Relaxed structures from a DFT study of perovskite SrHfO3 with 1 Sc for Hf and 1 interstitial H in 8 formula units; lowest arrangement found, stress-free

They can include metastable forms, forms that only their symmetry keeps from distorting, and reference structures, such as a clean host or a free molecule. Many lattices were held, and may come from another functional. Learned potentials proposed many of the starting structures, and made any amorphous part.

A crystal, started in the perovskite structure (1 H, 7 Hf, 24 O, 1 Sc and 8 Sr atoms), loosely relaxed in PBEsol with the lattice free:
41
Lattice="8.1855 0.0307 -0.024 0.0306 8.1651 -0.0022 -0.0239 -0.0021 8.102" pbc="T T T"
O 4.108 2.321 1.582
O 6.412 4.11 1.63
O 8.193 6.42 1.636
O 2.335 8.172 1.708
Hf 6.148 6.147 1.933
Hf 2.075 2.053 2.014
Hf 6.136 2.07 1.968
Hf 2.05 6.128 1.964
O 5.881 0.026 2.271
O 0.014 1.796 2.343
O 1.802 4.093 2.305
O 4.1 5.892 2.259
O 2.625 1.873 4.043
O 5.854 2.456 3.984
Sr 8.112 4 3.977
Sr 3.935 4.095 3.958
O 6.479 5.914 3.978
O 1.809 6.463 3.993
Sr 4.007 7.958 3.962
Sr 8.045 8.056 3.954
H 3.836 2.041 5.281
O 8.153 1.771 5.594
O 5.824 0.028 5.686
O 4.078 5.868 5.712
O 1.712 4.1 5.762
Hf 6.229 2.049 5.992
Hf 2.024 6.137 6.029
Hf 6.13 6.15 6.015
Sc 1.884 2.052 6.06
O 4.08 2.29 6.23
O 6.388 4.097 6.33
O 8.157 6.435 6.323
O 2.281 8.163 6.35
Sr 4.108 0.168 8.016
O 6.359 1.703 8.016
Sr 4.2 4.194 8.008
O 5.716 6.376 8.028
Sr 0.166 0.099 8.068
O 1.657 2.256 8.091
Sr 0.109 4.212 8.052
O 2.264 5.762 8.059

A crystal, started in the perovskite structure (1 H, 7 Hf, 24 O, 1 Sc and 8 Sr atoms), relaxed in PBEsol with the lattice free:
41
Lattice="8.165 -0.0044 -0.0291 -0.0044 8.16 0.043 -0.029 0.043 8.1242" pbc="T T T"
O 1.738 2.302 0.039
O 2.394 5.86 0.029
Sr 0.055 0.148 0.112
Sr 0.04 4.163 0.182
O 4.111 2.404 1.737
O 0.02 6.328 1.691
O 2.369 8.161 1.813
O 5.834 8.16 1.767
Hf 6.134 2.046 2.03
Hf 2.059 6.12 2.045
Hf 6.143 6.113 2.017
Hf 2.083 2.045 2.073
O 0.025 1.696 2.309
O 1.766 4.088 2.338
O 6.468 4.08 2.287
O 4.103 5.902 2.394
Sr 4.11 7.996 3.863
Sr 4.048 3.985 3.986
O 2.55 1.803 4.105
O 5.734 1.783 4.052
O 1.741 6.406 4.077
O 6.442 6.41 4.061
Sr 0.047 0.086 4.23
Sr 0.034 4.307 4.153
H 3.833 1.76 5.371
O -0.021 2.332 5.621
O 5.788 4.107 5.826
O 2.35 4.13 5.866
O 4.083 6.533 5.884
Sc 1.887 2.112 6.14
Hf 6.228 2.089 6.054
Hf 2.034 6.168 6.12
Hf 6.124 6.156 6.102
O 6.465 0.041 6.328
O 4.079 1.809 6.344
O -0.012 5.781 6.348
O 1.676 8.192 6.403
Sr 4.033 4.027 7.927
O 6.421 2.337 8.089
O 5.778 5.883 8.124
Sr 4.041 8.052 8.054

A crystal, started in the perovskite structure (1 H, 7 Hf, 24 O, 1 Sc and 8 Sr atoms), relaxed in r2SCAN+rVV10 with the lattice free:
41
Lattice="8.1778 -0.0041 -0.0227 -0.0041 8.1674 0.0309 -0.0227 0.0309 8.1332" pbc="T T T"
O 1.745 2.293 0.034
O 2.377 5.872 0.019
Sr 0.056 0.132 0.102
Sr 0.041 4.161 0.155
O 4.115 2.375 1.739
O 0.02 6.326 1.707
O 2.35 8.164 1.809
O 5.86 8.165 1.773
Hf 6.142 2.044 2.036
Hf 2.061 6.121 2.036
Hf 6.154 6.117 2.016
Hf 2.082 2.044 2.068
O 0.02 1.719 2.312
O 1.785 4.089 2.32
O 6.453 4.081 2.286
O 4.109 5.911 2.363
Sr 4.107 8.005 3.871
Sr 4.06 3.999 3.988
O 2.521 1.804 4.097
O 5.746 1.79 4.065
Sr 0.038 4.284 4.14
O 1.768 6.395 4.072
O 6.439 6.402 4.06
Sr 0.055 0.073 4.216
H 3.892 1.769 5.402
O -0.017 2.323 5.647
O 5.815 4.101 5.84
O 2.352 4.125 5.873
O 4.096 6.511 5.888
Sc 1.904 2.099 6.136
Hf 6.248 2.083 6.068
Hf 2.044 6.161 6.117
Hf 6.138 6.153 6.102
O 6.465 0.033 6.333
O -0.005 5.797 6.336
O 4.095 1.812 6.363
O 1.705 8.186 6.388
Sr 4.047 4.029 7.955
O 6.428 2.321 8.104
O 5.815 5.885 8.128
Sr 4.055 8.061 8.068

A crystal, started in the perovskite structure (1 H, 7 Hf, 24 O, 1 Sc and 8 Sr atoms), relaxed in LDA with the lattice free:
41
Lattice="8.0894 -0.0051 -0.0322 -0.0051 8.0893 0.0464 -0.0321 0.0464 8.0547" pbc="T T T"
O 1.722 2.295 0.042
O 2.386 5.796 0.032
Sr 0.053 0.159 0.12
Sr 0.038 4.132 0.196
O 4.073 2.404 1.726
O 0.02 6.281 1.663
O 5.769 8.09 1.737
O 2.362 8.093 1.79
Hf 6.078 2.029 2.012
Hf 2.041 6.068 2.03
Hf 6.085 6.06 2
Hf 2.066 2.028 2.061
O 0.027 1.666 2.289
O 6.425 4.045 2.28
O 1.737 4.052 2.336
O 4.065 5.842 2.392
Sr 4.077 7.921 3.826
Sr 4.011 3.941 3.949
O 5.677 1.752 4.013
O 1.712 6.366 4.046
O 6.391 6.371 4.027
O 2.543 1.778 4.079
Sr 0.032 4.283 4.132
Sr 0.043 0.096 4.207
H 3.758 1.738 5.298
O -0.023 2.313 5.56
O 2.329 4.095 5.804
O 5.725 4.074 5.761
O 4.042 6.491 5.831
Hf 6.16 2.073 5.999
Sc 1.865 2.099 6.094
Hf 2.013 6.119 6.072
Hf 6.064 6.105 6.052
O 1.656 0.039 6.319
O 6.407 0.042 6.289
O 4.033 1.791 6.273
O -0.014 5.724 6.307
Sr 3.992 3.982 7.845
O 6.36 2.335 8.018
Sr 4 7.986 7.974
O 5.707 5.817 8.055
